Relaxed structures: Fm-3m NaCl(100) on R3m BaTiO3(11-20)

3 cells of NaCl(100) on 2 of BaTiO3(11-20), with [011] along [1-10-1]; the film is strained by +1.9% and −3.8% in the plane and +0.5% along its normal. The learned potential PET-MAD placed the film on the substrate, for up to three pairs of terminations. DFT then relaxed up to 6 Å on each side of the interface, with the rest of the substrate held and the rest of the film rigid, and the same atoms of each slab alone.

The interface (14 Ba, 21 Cl, 21 Na, 42 O and 14 Ti atoms), relaxed in r2SCAN+rVV10:
112
Lattice="4.0016 0 0 0.0307 11.3289 0 0 0 51.84" pbc="T T F"
O 1.975 4.232 6.687
O 1.99 9.896 6.687
Ba 3.998 5.642 7.719
Ba 4.013 11.307 7.719
O 3.96 2.667 7.862
Ti 2.004 3.031 7.942
O 3.976 8.331 7.862
Ti 2.02 8.695 7.942
O 1.957 1.244 9.203
O 1.973 6.909 9.203
O 1.97 4.158 9.353
O 1.986 9.822 9.353
Ti 2.058 0.079 10.66
Ba 4.006 2.823 10.717
O 3.941 5.612 10.664
Ti 2.073 5.744 10.66
Ba 4.021 8.488 10.717
O 3.956 11.277 10.664
O 1.961 1.338 12.082
O 1.969 4.17 12.117
O 1.977 7.002 12.082
O 1.984 9.834 12.117
O 3.941 2.771 13.513
Ti 2.047 2.886 13.513
Ba 4.014 5.661 13.513
O 3.957 8.436 13.513
Ti 2.062 8.551 13.513
Ba 4.03 11.325 13.513
O 1.961 1.338 14.944
O 1.969 4.17 14.908
O 1.977 7.002 14.944
O 1.984 9.834 14.908
Ti 2.039 0.054 16.339
Ba 4.007 2.829 16.339
O 3.949 5.604 16.339
Ti 2.054 5.718 16.339
Ba 4.022 8.493 16.339
O 3.964 11.268 16.339
O 1.961 1.338 17.735
O 1.977 7.002 17.735
O 1.969 4.17 17.77
O 1.984 9.834 17.77
O 3.941 2.771 19.166
Ti 2.047 2.886 19.166
Ba 4.014 5.661 19.166
O 3.957 8.436 19.166
Ti 2.062 8.551 19.166
Ba 4.03 11.325 19.166
O 1.97 4.162 20.536
O 1.983 9.83 20.549
O 1.962 1.339 20.63
O 1.976 7.018 20.639
Ba 4.004 2.815 21.936
Ti 2.06 0.052 22.006
O 3.94 5.609 22.017
Ti 2.073 5.746 22.038
Ba 4.02 8.466 21.984
O 3.954 11.255 22.009
O 1.967 4.153 23.304
O 1.989 9.794 23.336
O 1.952 1.212 23.484
O 1.971 6.891 23.515
Ti 2.015 2.96 24.649
O 3.952 2.676 24.685
O 3.969 8.322 24.828
Ti 2.026 8.682 24.751
Ba 3.998 5.568 25.023
Ba 4.011 11.312 24.98
O 1.966 4.08 26
O 1.989 9.908 26.012
Cl 3.962 1.325 27.996
Na 1.968 3.383 28.157
Cl 3.974 5.335 28.346
Na 1.988 10.66 28.256
Cl 3.985 8.89 28.543
Na 1.98 7.142 28.654
Na 3.963 1.409 31.036
Cl 1.968 3.293 31.037
Cl 1.988 10.888 31.135
Na 3.974 5.18 31.161
Na 3.984 8.994 31.227
Cl 1.978 7.064 31.295
Cl 3.963 1.419 33.964
Na 1.968 3.308 33.964
Cl 3.974 5.196 33.964
Na 1.978 7.084 33.964
Cl 3.984 8.972 33.964
Na 1.988 10.86 33.964
Na 3.963 1.419 36.754
Cl 1.968 3.308 36.754
Na 3.974 5.196 36.754
Cl 1.978 7.084 36.754
Na 3.984 8.972 36.754
Cl 1.988 10.86 36.754
Cl 3.963 1.419 39.545
Na 1.968 3.308 39.545
Cl 3.974 5.196 39.545
Na 1.978 7.084 39.545
Cl 3.984 8.972 39.545
Na 1.988 10.86 39.545
Cl 1.97 3.308 42.322
Cl 1.98 7.085 42.322
Cl 1.99 10.861 42.322
Na 3.973 1.425 42.353
Na 3.983 5.202 42.353
Na 3.993 8.978 42.353
Na 1.97 3.308 45.069
Na 1.98 7.084 45.069
Na 1.99 10.86 45.069
Cl 3.965 1.418 45.178
Cl 3.975 5.194 45.178
Cl 3.986 8.971 45.178

The strained slab of Fm-3m NaCl(100) alone (21 Cl and 21 Na atoms), relaxed in r2SCAN+rVV10:
42
Lattice="4.0016 0 0 0.0307 11.3289 0 0 0 30.24" pbc="T T F"
Cl 3.966 1.447 6.704
Cl 3.977 5.224 6.704
Cl 3.989 8.999 6.697
Na 1.972 3.332 6.811
Na 1.978 7.116 6.812
Na 1.99 10.886 6.81
Na 3.967 1.45 9.519
Na 3.973 5.219 9.514
Na 3.986 9.001 9.515
Cl 1.968 3.334 9.554
Cl 1.979 7.11 9.551
Cl 1.989 10.887 9.553
Cl 3.964 1.447 12.328
Na 1.968 3.335 12.328
Cl 3.974 5.223 12.328
Na 1.978 7.112 12.328
Cl 3.984 9 12.328
Na 1.988 10.888 12.328
Na 3.964 1.447 15.119
Cl 1.968 3.335 15.119
Na 3.974 5.223 15.119
Cl 1.978 7.112 15.119
Na 3.984 9 15.119
Cl 1.988 10.888 15.119
Cl 3.964 1.447 17.91
Na 1.968 3.335 17.91
Cl 3.974 5.223 17.91
Na 1.978 7.112 17.91
Cl 3.984 9 17.91
Na 1.988 10.888 17.91
Na 3.973 1.453 20.717
Cl 1.97 3.336 20.687
Na 3.983 5.229 20.717
Cl 1.981 7.112 20.687
Na 3.994 9.006 20.717
Cl 1.991 10.889 20.687
Na 1.97 3.335 23.434
Na 1.98 7.112 23.434
Na 1.991 10.888 23.434
Cl 3.966 1.446 23.543
Cl 3.976 5.222 23.543
Cl 3.986 8.998 23.543
